Relaxed surfaces of SbTeGe (P-3m1)

Miller indices refer to the conventional cell with roughly a = 4.2 Å, c = 21.7 Å. A slab's termination, or an adsorbate's site, needn't be the most stable one. Unless it was free, the lattice is the bulk crystal's, which may come from another functional.

A (0001) slab (4 Ge, 4 Sb and 4 Te atoms), relaxed in r2SCAN+rVV10 with the first 6 atoms held:
12
Lattice="4.1791 0 0 -2.0896 3.6192 0 0 0 34.3168" pbc="T T F"
Ge 2.09 1.206 12.916
Te 0 2.413 15.111
Ge 0 0 16.519
Sb 2.09 1.206 18.551
Sb 0 2.413 20.136
Ge 0 0 22.169
Sb 2.09 1.206 7.104
Sb 0 2.413 8.676
Te 0 0 11.51
Te 2.09 1.206 23.577
Ge 0 2.413 25.8
Te 0 0 27.199

A (0001) slab (4 Ge, 4 Sb and 4 Te atoms), relaxed in r2SCAN+rVV10 with the first 6 atoms held:
12
Lattice="4.1791 0 0 -2.0896 3.6192 0 0 0 34.9326" pbc="T T F"
Sb 0 2.413 12.165
Ge 0 0 14.198
Te 2.09 1.206 15.605
Ge 0 2.413 17.8
Te 0 0 19.206
Sb 2.09 1.206 22.016
Te 0 2.413 7.108
Ge 0 0 8.504
Sb 2.09 1.206 10.585
Sb 0 2.413 23.576
Te 0 0 26.451
Ge 2.09 1.206 27.893
